Relaxed surfaces of ZnMg3O4 (I4/mmm)

Miller indices refer to the conventional cell with roughly a = 4.2 Å, c = 8.4 Å. A slab's termination, or an adsorbate's site, needn't be the most stable one. Unless it was free, the lattice is the bulk crystal's, which may come from another functional.

A (110) slab (9 Mg, 12 O and 3 Zn atoms), relaxed in r2SCAN:
24
Lattice="5.1739 0 0 -1.7346 4.8745 0 0 0 23.2686" pbc="T T F"
O 0.962 1.222 7.23
Mg 2.46 0.147 7.399
Zn 1.559 2.404 8.637
Mg 0.081 0.111 8.699
O 3.515 1.064 8.707
O 0.007 3.737 8.696
Mg 4.282 2.422 10.059
O 2.584 3.584 10.052
O 0.86 1.218 10.195
Mg 0.882 4.853 10.183
O 3.44 1.2 11.634
Mg 1.717 2.406 11.634
O 0.009 3.627 11.634
Zn -1.717 4.861 11.634
O 0.86 1.218 13.074
Mg 0.882 4.853 13.086
Mg 4.282 2.422 13.21
O 2.584 3.584 13.217
Mg 0.081 0.111 14.569
O 3.515 1.064 14.562
Zn 1.559 2.404 14.631
O 0.007 3.737 14.572
Mg 2.46 0.147 15.87
O 0.962 1.222 16.038

A (110) slab with H added as an adsorbate (1 H, 9 Mg, 12 O and 3 Zn atoms, net moment 1 μB), relaxed in r2SCAN with the first 14 atoms held:
25
Lattice="5.1739 0 0 -1.7346 4.8745 0 0 0 23.2686" pbc="T T F"
O 0.962 1.222 5.98
Mg 2.46 0.147 6.149
Mg 0.081 0.111 7.449
Zn 1.559 2.404 7.387
O 0.007 3.737 7.446
O 3.515 1.064 7.457
Mg 4.282 2.422 8.809
O 2.584 3.584 8.802
O 0.86 1.218 8.945
Mg 0.882 4.853 8.933
O 3.44 1.2 10.384
Mg 1.717 2.406 10.384
O 0.009 3.627 10.384
Zn -1.717 4.861 10.384
Mg 0.858 4.85 11.838
O 0.864 1.221 11.892
Mg 4.307 2.413 11.945
O 2.598 3.623 11.89
Mg 0.021 0.016 13.308
O 3.438 1.112 13.329
O -0.002 3.689 13.305
Zn 1.706 2.418 13.393
Mg 0.844 4.822 14.673
O 0.967 1.023 14.842
H 0.475 1.504 15.508
